Relaxed structures from a DFT study of the intrinsic stacking fault on (111) in a random diamond-cubic Si0.833Ge0.167 alloy

They can include metastable forms and reference structures, such as a clean host or a free molecule. Learned potentials proposed many of the starting structures, and made any amorphous part.

The alloy (Ge24Si120), relaxed in r2SCAN:
144
Lattice="11.6209 -6.7093 0 0 13.4187 0 1.9368 1.1182 19.017" pbc="T T T"
Si 7.735 4.475 0.336
Si 11.622 -2.275 0.39
Si 7.741 -2.232 0.389
Si 1.942 1.117 0.376
Si 5.808 1.114 0.382
Si 9.638 1.135 0.391
Si 3.887 4.426 0.406
Ge 11.614 4.481 0.385
Si 5.859 7.844 0.354
Si 9.684 7.832 0.38
Ge 1.934 7.86 0.392
Si 3.889 11.194 0.379
Si 11.65 -2.253 2.74
Si 7.718 -2.242 2.744
Si 1.939 1.114 2.742
Si 5.803 1.106 2.748
Ge 7.721 4.454 2.731
Ge 5.818 7.831 2.745
Si 9.696 7.867 2.742
Si 3.869 11.191 2.747
Si 9.681 1.15 2.752
Si 3.871 4.452 2.761
Si 11.655 4.464 2.777
Si 1.926 7.834 2.777
Si 11.638 -4.473 3.54
Si 5.802 -1.122 3.54
Ge 9.687 -1.121 3.533
Si 3.87 2.221 3.547
Si 1.943 5.589 3.507
Si 3.851 8.964 3.518
Si 1.947 12.309 3.545
Si 7.733 2.205 3.557
Si 11.62 2.241 3.562
Si 5.78 5.576 3.563
Ge 9.707 5.612 3.564
Si 7.771 8.965 3.563
Si 11.614 -4.486 5.923
Si 9.677 -1.153 5.944
Si 5.843 -1.096 5.918
Si 3.872 2.224 5.928
Si 7.724 2.252 5.933
Si 11.633 2.26 5.938
Ge 1.929 5.579 5.921
Si 5.82 5.581 5.937
Ge 3.883 8.928 5.922
Si 7.758 8.943 5.943
Si 1.912 12.333 5.925
Si 9.679 5.595 5.971
Si 11.594 -2.269 6.714
Si 7.743 -2.242 6.735
Si 1.928 1.134 6.729
Si 5.809 1.122 6.721
Ge 9.68 1.11 6.739
Si 3.899 4.453 6.714
Si 7.748 4.475 6.735
Si 11.62 4.489 6.73
Si 1.917 7.837 6.741
Si 5.841 7.805 6.734
Si 9.689 7.826 6.735
Ge 3.878 11.227 6.75
Si 7.73 -2.234 9.117
Ge 11.61 -2.245 9.128
Si 1.929 1.11 9.113
Si 5.787 1.092 9.097
Si 9.68 1.093 9.144
Ge 3.891 4.466 9.129
Si 7.759 4.501 9.115
Si 11.623 4.501 9.106
Si 1.963 7.831 9.11
Si 5.82 7.837 9.113
Si 9.684 7.827 9.112
Si 3.873 11.184 9.16
Si 11.613 -4.511 9.925
Si 5.805 -1.118 9.919
Si 9.646 -1.12 9.934
Si 3.87 2.192 9.907
Ge 7.733 2.238 9.924
Ge 11.628 2.244 9.931
Si 1.939 5.622 9.916
Si 5.846 5.619 9.922
Si 9.692 5.6 9.908
Si 3.883 8.944 9.912
Si 7.754 8.949 9.879
Si 1.935 12.303 9.893
Si 11.586 -4.493 12.28
Si 5.818 -1.1 12.281
Si 9.681 -1.115 12.293
Si 3.884 2.199 12.256
Si 7.776 2.219 12.318
Si 11.623 2.238 12.327
Si 1.933 5.63 12.265
Si 5.815 5.615 12.279
Si 9.682 5.577 12.276
Si 3.866 8.944 12.279
Ge 7.745 8.945 12.275
Ge 1.929 12.302 12.291
Ge 1.937 3.353 13.025
Si 5.782 10.089 13.036
Si 9.695 -3.338 13.08
Si 3.895 0.005 13.091
Si 7.754 -0.007 13.094
Si 11.612 0.004 13.07
Ge 5.813 3.353 13.082
Si 9.691 3.353 13.089
Si 3.874 6.712 13.06
Si 7.757 6.679 13.075
Si 11.585 6.714 13.094
Si 1.939 10.041 13.092
Si 9.66 -3.366 15.437
Si 11.604 0.034 15.427
Si 3.843 6.685 15.419
Si 7.785 6.673 15.429
Ge 5.806 10.104 15.425
Si 3.879 0.008 15.454
Si 7.753 0.013 15.457
Ge 1.963 3.338 15.463
Si 5.817 3.353 15.48
Si 9.682 3.356 15.452
Si 11.618 6.702 15.453
Si 1.936 10.069 15.45
Si 7.768 -2.211 16.24
Si 1.937 1.084 16.248
Si 9.682 1.133 16.242
Si 7.755 4.46 16.24
Si 11.615 4.466 16.228
Si 1.927 7.829 16.197
Ge 5.816 7.792 16.195
Si 9.689 7.824 16.229
Si 3.85 11.207 16.239
Ge 11.594 -2.214 16.256
Si 5.814 1.118 16.25
Si 3.904 4.482 16.26
Si 7.758 -2.226 18.601
Si 11.608 -2.236 18.649
Si 1.937 1.149 18.605
Si 5.815 1.122 18.612
Si 9.67 1.115 18.613
Si 3.883 4.469 18.618
Si 7.748 4.457 18.601
Si 11.594 4.464 18.587
Ge 1.895 7.809 18.594
Ge 5.851 7.799 18.626
Si 9.703 7.83 18.591
Si 3.9 11.22 18.588

The alloy (Ge24Si120), relaxed in r2SCAN:
144
Lattice="11.6209 -6.7093 0 0 13.4187 0 -1.9368 1.1182 19.0166" pbc="T T T"
Si 7.734 4.475 0.337
Si 9.684 -5.587 0.377
Si 3.888 -2.227 0.371
Si 7.741 -2.231 0.391
Si 1.942 1.117 0.379
Si 5.807 1.114 0.389
Si 9.637 1.134 0.382
Si 0.001 4.435 0.394
Si 3.885 4.427 0.403
Si 5.857 7.845 0.355
Ge 1.936 7.86 0.393
Ge -0.007 11.19 0.391
Si 9.697 -5.552 2.737
Si 3.869 -2.232 2.734
Si 7.719 -2.241 2.746
Si 1.94 1.115 2.745
Si 9.683 1.148 2.738
Si 0.029 4.458 2.744
Ge 7.722 4.454 2.732
Ge 5.814 7.831 2.748
Si 5.803 1.106 2.759
Si 3.87 4.453 2.757
Si 1.928 7.833 2.78
Si 0.036 11.172 2.787
Si 1.955 -1.111 3.542
Si 5.795 -1.129 3.536
Ge 9.688 -1.115 3.538
Si 0.015 2.237 3.541
Si 1.945 5.589 3.511
Si 3.849 8.968 3.528
Si 7.772 -4.456 3.556
Si 3.869 2.227 3.551
Si 7.743 2.203 3.554
Si 5.778 5.574 3.561
Ge 9.707 5.615 3.564
Si -0.004 8.944 3.557
Si 7.758 -4.476 5.932
Si 1.966 -1.092 5.92
Si 5.814 -1.144 5.912
Si -0.011 2.225 5.924
Si 3.855 2.248 5.932
Si 7.778 2.247 5.929
Ge 1.93 5.582 5.926
Si 5.813 5.582 5.934
Si -0.012 8.922 5.931
Ge 3.871 8.956 5.94
Si 9.672 -1.123 5.954
Si 9.663 5.616 5.97
Si 9.681 -5.58 6.742
Si 3.88 -2.198 6.743
Si 7.74 -2.247 6.707
Si 1.93 1.13 6.721
Ge 5.818 1.111 6.728
Si 9.687 1.11 6.734
Si -0.03 4.448 6.715
Si 3.895 4.466 6.742
Si 7.747 4.475 6.725
Si 1.907 7.836 6.747
Si 5.839 7.81 6.727
Ge 0.009 11.186 6.744
Si 3.86 -2.227 9.121
Ge 7.735 -2.24 9.125
Si 1.912 1.095 9.097
Si 5.808 1.092 9.136
Si 9.714 1.121 9.109
Ge 0.01 4.465 9.13
Si 3.889 4.501 9.118
Si 7.744 4.497 9.102
Si 1.936 7.841 9.121
Si 5.813 7.821 9.105
Si 9.678 7.822 9.121
Si 0.003 11.176 9.158
Si 5.774 -1.117 9.937
Si 9.684 -1.086 9.921
Si -0.003 2.193 9.913
Ge 3.861 2.236 9.922
Ge 7.754 2.242 9.927
Si 1.97 5.618 9.915
Si 5.82 5.599 9.912
Si 9.682 5.589 9.887
Si 0.005 8.945 9.927
Si 7.738 8.91 9.921
Si 3.881 8.95 9.867
Si 1.931 12.302 9.918
Si 1.944 -1.099 12.28
Si 5.81 -1.113 12.296
Si 9.68 -1.078 12.269
Si 0.013 2.2 12.26
Si 3.904 2.218 12.316
Si 7.75 2.237 12.325
Si 1.942 5.614 12.273
Si 5.811 5.577 12.278
Ge 9.676 5.591 12.287
Si -0.01 8.945 12.289
Ge 3.873 8.946 12.267
Si 7.712 8.927 12.277
Ge 9.685 -3.357 13.026
Si 1.911 10.089 13.034
Si 5.822 -3.338 13.078
Si 0.022 0.004 13.091
Si 3.881 -0.007 13.093
Si 7.74 0.005 13.074
Si 9.685 3.332 13.095
Ge 1.942 3.354 13.082
Si 5.819 3.353 13.088
Si 0.003 6.71 13.062
Si 3.885 6.679 13.071
Si 7.714 6.715 13.092
Si 7.731 0.035 15.43
Si -0.029 6.684 15.42
Si 3.912 6.673 15.426
Ge 1.934 10.104 15.423
Si 5.787 10.052 15.435
Ge 9.711 -3.372 15.464
Si 0.006 0.008 15.454
Si 3.88 0.013 15.456
Si 1.945 3.354 15.481
Si 5.81 3.356 15.452
Si 9.682 3.36 15.452
Si 7.745 6.703 15.452
Si 3.895 -2.211 16.239
Si 5.806 1.133 16.242
Si 9.676 1.119 16.197
Si 3.881 4.46 16.241
Si 7.74 4.468 16.229
Ge 1.942 7.793 16.193
Si 5.814 7.824 16.228
Si 9.684 7.793 16.249
Si -0.025 11.206 16.237
Ge 7.719 -2.213 16.256
Si 1.94 1.119 16.251
Si 0.03 4.481 16.261
Si 9.684 -5.561 18.607
Si 3.885 -2.227 18.599
Si 7.734 -2.235 18.649
Si 1.94 1.123 18.614
Si 5.792 1.115 18.612
Ge 9.643 1.099 18.593
Si 0.007 4.468 18.619
Si 3.873 4.456 18.602
Si 7.719 4.466 18.588
Ge 1.976 7.799 18.624
Si 5.827 7.83 18.591
Si 0.023 11.219 18.586

The alloy (Ge24Si120), relaxed in r2SCAN:
144
Lattice="11.6209 -6.7093 0 0 13.4187 0 0 -2.2365 19.0172" pbc="T T T"
Si 7.734 4.474 0.338
Si 9.686 -5.589 0.377
Si 3.889 -2.224 0.373
Si 7.74 -2.229 0.4
Si 1.943 1.115 0.38
Si 5.807 1.113 0.381
Si 9.637 1.134 0.382
Si 0 4.434 0.39
Si 3.887 4.425 0.403
Ge 11.614 4.48 0.383
Si 5.857 7.842 0.352
Ge 1.934 7.86 0.399
Si 9.699 -5.554 2.738
Si 3.868 -2.227 2.737
Si 1.941 1.113 2.748
Si 5.802 1.105 2.747
Si 9.681 1.15 2.74
Si 0.03 4.458 2.739
Ge 7.72 4.453 2.734
Ge 5.815 7.828 2.742
Si 7.718 -2.236 2.76
Si 3.873 4.452 2.757
Si 1.925 7.835 2.789
Si 0.034 11.172 2.774
Si 7.771 -4.459 3.549
Si 1.948 -1.115 3.544
Si 5.792 -1.119 3.548
Ge 9.694 -1.113 3.542
Si 0.017 2.24 3.538
Si 3.874 2.224 3.548
Si 1.946 5.585 3.505
Si 3.854 8.97 3.518
Si 7.735 2.2 3.552
Si 11.611 2.242 3.56
Si 5.778 5.575 3.567
Ge 9.709 5.61 3.563
Si 7.766 -4.505 5.92
Si 11.615 -4.484 5.921
Si 1.928 -1.11 5.927
Si 5.788 -1.089 5.929
Si 3.878 2.227 5.93
Si 7.74 2.231 5.929
Si 11.578 2.265 5.935
Ge 1.939 5.549 5.915
Si 5.817 5.577 5.944
Ge 3.909 8.977 5.922
Si 9.706 -1.103 5.957
Si 9.682 5.59 5.971
Si 9.692 -5.599 6.714
Si 11.601 -2.267 6.736
Si 3.868 -2.188 6.735
Ge 7.741 -2.243 6.733
Si 1.935 1.123 6.702
Si 5.81 1.129 6.732
Si 9.671 1.128 6.734
Si 3.901 4.446 6.741
Si 7.752 4.46 6.726
Si 11.618 4.487 6.738
Si 5.846 7.808 6.734
Ge 1.909 7.845 6.755
Ge 9.678 -5.591 9.13
Si 3.849 -2.253 9.104
Si 7.74 -2.263 9.139
Ge 1.95 1.117 9.123
Si 5.822 1.149 9.113
Si 9.68 1.147 9.108
Si 0.028 4.469 9.108
Si 3.882 4.481 9.117
Si 7.745 4.465 9.105
Si 11.617 4.463 9.119
Si 5.803 7.827 9.115
Si 1.931 7.823 9.163
Si 7.712 -4.473 9.936
Si 1.933 -1.156 9.911
Ge 5.798 -1.114 9.926
Ge 9.691 -1.113 9.925
Si 7.753 2.244 9.913
Si 11.616 2.236 9.896
Si 0.004 2.268 9.927
Si 3.908 2.263 9.921
Si 1.944 5.586 9.916
Si 5.818 5.592 9.877
Si 9.675 5.554 9.916
Si 3.87 8.945 9.906
Si 7.746 -4.469 12.295
Si 11.619 -4.434 12.273
Si 1.947 -1.151 12.259
Si 5.841 -1.134 12.319
Si 9.687 -1.117 12.324
Si 7.745 2.223 12.28
Ge 11.611 2.238 12.292
Si 3.878 2.259 12.278
Si 1.929 5.588 12.282
Ge 5.809 5.59 12.274
Si 9.647 5.573 12.274
Si 3.882 8.964 12.271
Ge 11.619 -6.71 13.028
Si 3.847 6.736 13.033
Si 5.817 -3.361 13.09
Si 9.676 -3.349 13.073
Ge 3.878 0 13.084
Si 7.757 -0.001 13.089
Si 5.82 3.325 13.076
Si 1.939 3.358 13.065
Si 9.648 3.362 13.093
Si 0.002 6.686 13.092
Si 7.759 6.727 13.08
Si 1.96 10.07 13.086
Si 9.668 -3.32 15.43
Si 11.619 0.005 15.45
Si 1.908 3.33 15.422
Si 5.848 3.32 15.43
Si 7.724 6.698 15.437
Ge 3.87 6.751 15.423
Si 1.944 10.072 15.45
Si 5.816 -3.341 15.454
Ge 0.025 -0.016 15.466
Si 3.881 0 15.481
Si 7.747 0.001 15.452
Si 9.681 3.349 15.452
Si 3.876 -2.237 16.248
Si 7.744 -2.223 16.241
Si 11.612 -2.236 16.198
Si 5.818 1.104 16.24
Si 9.677 1.113 16.227
Ge 3.878 4.438 16.196
Si 7.752 4.469 16.229
Si 1.913 7.851 16.237
Si 5.832 7.853 16.241
Si 0.001 11.147 16.247
Ge 9.655 -5.568 16.26
Si 1.967 1.126 16.262
Ge 11.58 -2.256 18.594
Si 3.877 -2.233 18.61
Si 7.731 -2.242 18.611
Si 1.945 1.111 18.621
Si 5.811 1.1 18.601
Si 9.656 1.109 18.586
Ge 3.911 4.443 18.626
Si 7.765 4.473 18.591
Si 5.823 7.837 18.603
Si 1.962 7.863 18.586
Si 0.002 11.212 18.603
Si 9.669 -5.591 18.653

The alloy (Ge24Si120), relaxed in r2SCAN:
144
Lattice="11.6209 -6.7093 0 0 13.4187 0 -1.9368 1.1182 19.0173" pbc="T T T"
Si 7.733 4.476 0.344
Si 9.683 -5.588 0.382
Si 3.887 -2.226 0.378
Si 7.74 -2.23 0.401
Si 1.944 1.117 0.379
Si 5.808 1.113 0.389
Si 9.635 1.135 0.387
Si 0.003 4.435 0.394
Si 3.886 4.426 0.413
Si 5.859 7.844 0.357
Ge 1.934 7.862 0.4
Ge -0.008 11.189 0.395
Si 9.696 -5.553 2.743
Si 3.866 -2.231 2.744
Si 1.942 1.115 2.746
Si 9.678 1.148 2.745
Si 0.031 4.458 2.744
Ge 7.72 4.457 2.74
Ge 5.816 7.832 2.749
Si 7.72 -2.238 2.759
Si 5.803 1.104 2.757
Si 3.87 4.452 2.77
Si 1.924 7.836 2.788
Si 0.031 11.173 2.789
Si 1.949 -1.109 3.543
Si 5.794 -1.127 3.542
Ge 9.694 -1.116 3.537
Si 0.018 2.237 3.536
Si 1.943 5.592 3.512
Si 3.852 8.965 3.524
Si 7.771 -4.455 3.558
Si 3.873 2.22 3.553
Si 7.736 2.206 3.556
Si 5.778 5.578 3.564
Ge 9.706 5.614 3.568
Si -0.011 8.946 3.559
Si 7.767 -4.469 5.916
Si 1.932 -1.082 5.903
Si 5.784 -1.131 5.901
Si 9.703 -1.132 5.934
Si 0.001 2.227 5.9
Si 3.882 2.222 5.918
Si 7.74 2.263 5.913
Ge 1.937 5.586 5.908
Si 5.822 5.586 5.919
Si -0.048 8.935 5.914
Ge 3.904 8.936 5.913
Si 9.686 5.602 5.96
Si 9.7 -3.362 6.689
Si 5.85 -3.34 6.716
Si 0.002 0.01 6.71
Si 3.872 -0.008 6.71
Ge 7.738 0 6.714
Si 1.936 3.318 6.681
Si 5.807 3.359 6.701
Si 9.67 3.364 6.713
Si -0.021 6.721 6.729
Si 3.904 6.684 6.728
Si 7.746 6.717 6.714
Ge 1.9 10.082 6.725
Ge 9.672 -3.363 9.107
Si 3.884 -0.043 9.088
Si 7.737 -0.021 9.125
Ge 1.914 3.366 9.091
Si 5.821 3.384 9.077
Si 9.713 3.37 9.089
Si -0.007 6.736 9.106
Si 3.877 6.712 9.101
Si 7.738 6.705 9.094
Si 1.931 10.068 9.137
Si 5.809 10.058 9.093
Si 0.012 13.409 9.088
Si 1.941 -1.117 9.902
Si 5.811 -1.141 9.907
Si 9.686 -1.089 9.901
Si -0.003 2.196 9.907
Ge 3.909 2.213 9.91
Ge 7.758 2.248 9.912
Si 1.929 5.633 9.898
Si 5.809 5.594 9.898
Si 9.688 5.599 9.86
Si 3.875 8.948 9.859
Si 7.707 8.922 9.904
Si -0.001 8.959 9.91
Si 1.943 -1.099 12.281
Si 5.813 -1.118 12.289
Si 9.681 -1.081 12.271
Si 0.01 2.203 12.268
Si 3.914 2.215 12.319
Si 7.747 2.239 12.327
Si 1.934 5.615 12.275
Si 5.807 5.573 12.281
Ge 9.681 5.593 12.28
Si -0.014 8.949 12.291
Ge 3.872 8.946 12.275
Si 7.708 8.931 12.279
Ge 9.681 -3.356 13.04
Si 1.908 10.09 13.044
Si 5.82 -3.336 13.089
Si 0.022 0.006 13.097
Si 3.884 -0.01 13.094
Si 7.739 0.004 13.076
Si 9.681 3.335 13.099
Ge 1.946 3.353 13.083
Si 5.821 3.353 13.101
Si -0.002 6.714 13.07
Si 3.88 6.677 13.076
Si 7.714 6.715 13.09
Si 7.732 0.034 15.433
Si -0.03 6.686 15.427
Si 3.909 6.673 15.431
Ge 1.933 10.104 15.433
Si 5.786 10.053 15.444
Ge 9.709 -3.372 15.476
Si 0.006 0.007 15.459
Si 3.882 0.011 15.458
Si 1.948 3.353 15.483
Si 5.81 3.356 15.462
Si 9.68 3.362 15.456
Si 7.746 6.702 15.451
Si 3.895 -2.212 16.248
Si 5.808 1.131 16.246
Si 9.675 1.121 16.202
Si 3.882 4.46 16.248
Si 7.741 4.469 16.235
Ge 1.942 7.791 16.202
Si 5.816 7.822 16.229
Si -0.025 11.206 16.243
Ge 7.718 -2.213 16.265
Si 1.942 1.117 16.251
Si 0.033 4.481 16.263
Si 9.684 7.791 16.255
Si 9.685 -5.562 18.612
Si 3.886 -2.227 18.608
Si 1.942 1.121 18.615
Si 5.794 1.113 18.616
Ge 9.643 1.1 18.599
Si 0.011 4.467 18.622
Si 3.874 4.456 18.609
Si 7.719 4.466 18.593
Ge 1.976 7.798 18.634
Si 5.828 7.828 18.592
Si 0.023 11.219 18.591
Si 7.734 -2.236 18.658

The alloy (Ge24Si120), relaxed in r2SCAN:
144
Lattice="11.6209 -6.7093 0 0 13.4187 0 0 -2.2365 19.0173" pbc="T T T"
Si 7.734 4.477 0.343
Si 9.684 -5.589 0.382
Si 3.888 -2.226 0.382
Si 7.74 -2.23 0.403
Si 1.944 1.117 0.378
Si 5.808 1.111 0.388
Si 9.635 1.134 0.383
Si 0.002 4.434 0.396
Si 3.887 4.426 0.412
Ge 11.614 4.478 0.396
Si 5.858 7.842 0.357
Ge 1.933 7.862 0.399
Si 9.697 -5.555 2.744
Si 3.866 -2.231 2.748
Si 1.942 1.113 2.744
Si 9.678 1.148 2.741
Si 0.032 4.455 2.746
Ge 7.721 4.458 2.74
Ge 5.816 7.827 2.748
Si 7.719 -2.239 2.762
Si 5.804 1.101 2.756
Si 3.873 4.451 2.768
Si 1.923 7.835 2.787
Si 0.033 11.172 2.79
Si 1.948 -1.108 3.547
Ge 9.694 -1.115 3.537
Si 0.019 2.234 3.538
Si 3.874 2.22 3.548
Si 7.736 2.207 3.548
Si 1.946 5.591 3.509
Si 3.853 8.963 3.519
Si 7.77 -4.457 3.554
Si 5.793 -1.127 3.551
Si 11.608 2.237 3.559
Si 5.778 5.576 3.57
Ge 9.708 5.613 3.57
Si 7.766 -4.471 5.911
Si 1.928 -1.078 5.909
Si 5.783 -1.129 5.914
Si 9.705 -1.13 5.933
Si 0.002 2.223 5.902
Si 3.881 2.224 5.91
Si 11.571 2.227 5.916
Si 7.739 2.266 5.902
Ge 1.94 5.585 5.905
Si 5.821 5.584 5.929
Ge 3.906 8.934 5.906
Si 9.686 5.601 5.962
Si 11.618 -6.701 6.727
Si 9.699 -3.363 6.676
Si 5.85 -3.345 6.715
Si 3.867 0.001 6.716
Ge 7.742 0.008 6.709
Si 11.605 0.01 6.723
Si 1.938 3.317 6.681
Si 5.806 3.351 6.706
Si 9.663 3.364 6.715
Si 3.901 6.688 6.733
Si 7.749 6.717 6.714
Ge 1.906 10.081 6.714
Si 11.617 -6.726 9.112
Si 5.811 -3.384 9.09
Ge 9.673 -3.388 9.086
Si 3.852 0.009 9.096
Si 7.745 0.039 9.116
Si 5.817 3.348 9.089
Ge 1.941 3.353 9.092
Si 9.681 3.356 9.095
Si 0.032 6.745 9.095
Si 3.879 6.714 9.107
Si 7.737 6.696 9.094
Si 1.939 10.073 9.123
Si 7.714 -4.507 9.909
Si 1.937 -1.12 9.893
Ge 5.81 -1.125 9.911
Ge 9.697 -1.082 9.923
Si 0.001 2.202 9.91
Si 3.903 2.227 9.901
Si 7.751 2.254 9.903
Si 1.942 5.622 9.902
Si 5.807 5.579 9.863
Si 9.671 5.584 9.889
Si 3.873 8.95 9.89
Si 0.002 8.966 9.876
Si 7.747 -4.473 12.288
Si 11.617 -4.445 12.274
Si 1.948 -1.143 12.262
Si 5.843 -1.138 12.321
Si 9.687 -1.117 12.334
Si 7.744 2.224 12.285
Ge 11.614 2.238 12.29
Si 3.878 2.252 12.277
Si 1.927 5.596 12.284
Ge 5.808 5.587 12.278
Si 9.649 5.579 12.27
Si 3.881 8.962 12.273
Ge 11.619 -6.714 13.05
Si 3.846 6.735 13.044
Si 5.818 -3.366 13.092
Si 9.676 -3.354 13.073
Ge 3.881 -0.003 13.096
Si 7.756 -0.001 13.098
Si 5.817 3.322 13.082
Si 1.938 3.357 13.059
Si 9.649 3.366 13.091
Si 0.001 6.688 13.102
Si 7.758 6.726 13.086
Si 1.961 10.074 13.088
Si 9.668 -3.321 15.431
Si 1.907 3.332 15.419
Si 5.845 3.319 15.435
Si 7.723 6.698 15.442
Ge 3.87 6.75 15.432
Si 5.817 -3.344 15.456
Ge 0.024 -0.019 15.483
Si 3.883 -0.002 15.492
Si 7.746 0.002 15.46
Si 11.619 0.008 15.458
Si 9.682 3.351 15.452
Si 1.944 10.074 15.453
Si 7.744 -2.223 16.243
Si 11.612 -2.235 16.2
Si 9.677 1.117 16.232
Ge 3.876 4.438 16.201
Si 7.752 4.47 16.231
Si 1.912 7.855 16.242
Si 5.832 7.853 16.248
Ge 9.653 -5.566 16.267
Si 3.878 -2.238 16.254
Si 1.968 1.13 16.265
Si 5.819 1.106 16.251
Si 0.001 11.145 16.256
Ge 11.579 -2.255 18.596
Si 3.879 -2.234 18.616
Si 7.73 -2.242 18.613
Si 1.946 1.115 18.623
Si 5.812 1.102 18.611
Si 9.655 1.113 18.591
Ge 3.911 4.444 18.632
Si 7.765 4.475 18.592
Si 5.822 7.838 18.609
Si 1.961 7.867 18.591
Si 0.001 11.21 18.613
Si 9.669 -5.589 18.66

The alloy (Ge24Si120), relaxed in r2SCAN:
144
Lattice="11.6209 -6.7093 0 0 13.4187 0 1.9368 1.1182 19.0167" pbc="T T T"
Si 7.734 4.477 0.345
Si 11.624 -2.275 0.393
Si 7.741 -2.231 0.4
Si 1.944 1.118 0.378
Si 5.809 1.112 0.391
Si 9.635 1.135 0.387
Si 3.887 4.427 0.413
Ge 11.614 4.48 0.396
Si 5.86 7.843 0.356
Si 9.683 7.831 0.382
Ge 1.934 7.861 0.403
Si 3.887 11.192 0.379
Si 11.654 -2.252 2.743
Si 1.944 1.115 2.744
Si 9.678 1.15 2.746
Ge 7.722 4.457 2.742
Ge 5.819 7.831 2.748
Si 9.697 7.868 2.744
Si 3.867 11.189 2.745
Si 7.72 -2.239 2.757
Si 5.805 1.103 2.759
Si 3.873 4.453 2.769
Si 11.654 4.463 2.79
Si 1.924 7.835 2.791
Si 11.641 -4.473 3.535
Si 5.795 -1.128 3.544
Ge 9.694 -1.115 3.531
Si 3.873 2.222 3.55
Si 1.945 5.59 3.515
Si 3.855 8.964 3.52
Si 1.948 12.311 3.544
Si 7.735 2.206 3.558
Si 11.61 2.237 3.564
Si 5.778 5.578 3.568
Ge 9.707 5.616 3.566
Si 7.771 8.964 3.56
Si 11.624 -4.485 5.899
Si 5.785 -1.131 5.903
Si 9.703 -1.132 5.924
Si 3.881 2.224 5.913
Si 11.572 2.225 5.921
Si 7.737 2.264 5.917
Ge 1.938 5.583 5.912
Si 5.821 5.585 5.925
Ge 3.907 8.936 5.906
Si 7.765 8.951 5.92
Si 1.931 12.339 5.905
Si 9.685 5.604 5.955
Si 9.704 -3.36 6.677
Si 3.873 -0.003 6.707
Ge 7.742 -0.002 6.714
Si 11.598 0.006 6.726
Si 1.937 3.314 6.689
Si 5.802 3.357 6.711
Si 9.666 3.369 6.712
Si 3.903 6.689 6.731
Si 7.748 6.715 6.716
Si 11.618 6.719 6.715
Ge 1.907 10.08 6.717
Si 5.846 10.079 6.722
Ge 9.68 -3.366 9.089
Si 3.89 -0.007 9.086
Si 7.746 -0.025 9.125
Si 11.612 -0.009 9.099
Ge 1.937 3.341 9.105
Si 5.79 3.369 9.092
Si 9.683 3.386 9.084
Si 3.874 6.722 9.104
Si 7.736 6.702 9.096
Si 11.625 6.699 9.095
Si 1.964 10.085 9.124
Si 5.809 10.067 9.102
Si 11.613 -4.514 9.917
Si 5.811 -1.125 9.902
Si 9.686 -1.107 9.914
Si 3.904 2.211 9.89
Ge 7.747 2.242 9.908
Ge 11.625 2.252 9.916
Si 1.934 5.62 9.887
Si 5.8 5.594 9.894
Si 9.682 5.6 9.891
Si 7.717 8.925 9.872
Si 3.88 8.953 9.895
Si 1.95 12.313 9.874
Si 11.587 -4.491 12.286
Si 5.815 -1.105 12.281
Si 9.689 -1.113 12.292
Si 3.891 2.204 12.258
Si 7.781 2.222 12.319
Si 11.617 2.237 12.329
Si 1.932 5.629 12.26
Si 5.809 5.609 12.273
Si 9.681 5.577 12.277
Si 3.866 8.948 12.28
Ge 7.741 8.943 12.282
Ge 1.935 12.305 12.289
Ge 1.941 3.354 13.036
Si 5.781 10.088 13.05
Si 9.695 -3.336 13.083
Si 3.898 0.009 13.097
Si 7.755 -0.008 13.09
Si 11.616 0.004 13.08
Ge 5.817 3.353 13.094
Si 9.691 3.356 13.099
Si 3.872 6.712 13.062
Si 7.752 6.674 13.078
Si 11.587 6.714 13.095
Si 1.936 10.041 13.093
Si 9.659 -3.366 15.44
Si 11.606 0.034 15.435
Si 3.842 6.686 15.421
Si 7.782 6.671 15.433
Ge 5.805 10.104 15.436
Si 3.88 0.009 15.459
Si 7.754 0.012 15.455
Ge 1.964 3.338 15.473
Si 5.82 3.353 15.49
Si 9.682 3.356 15.461
Si 11.618 6.701 15.455
Si 1.933 10.07 15.452
Si 7.768 -2.211 16.246
Si 9.68 1.131 16.245
Si 11.613 4.467 16.234
Si 1.928 7.83 16.202
Ge 5.812 7.79 16.201
Si 9.687 7.823 16.229
Si 3.846 11.206 16.243
Ge 11.591 -2.214 16.263
Si 1.935 1.082 16.253
Si 5.815 1.116 16.255
Si 3.905 4.483 16.264
Si 7.754 4.459 16.251
Si 7.758 -2.226 18.606
Si 1.936 1.147 18.611
Si 5.816 1.12 18.616
Si 9.666 1.113 18.615
Si 3.884 4.469 18.621
Si 7.748 4.456 18.612
Si 11.592 4.466 18.593
Ge 1.895 7.81 18.599
Ge 5.848 7.798 18.633
Si 9.701 7.828 18.591
Si 3.896 11.219 18.592
Si 11.607 -2.236 18.655
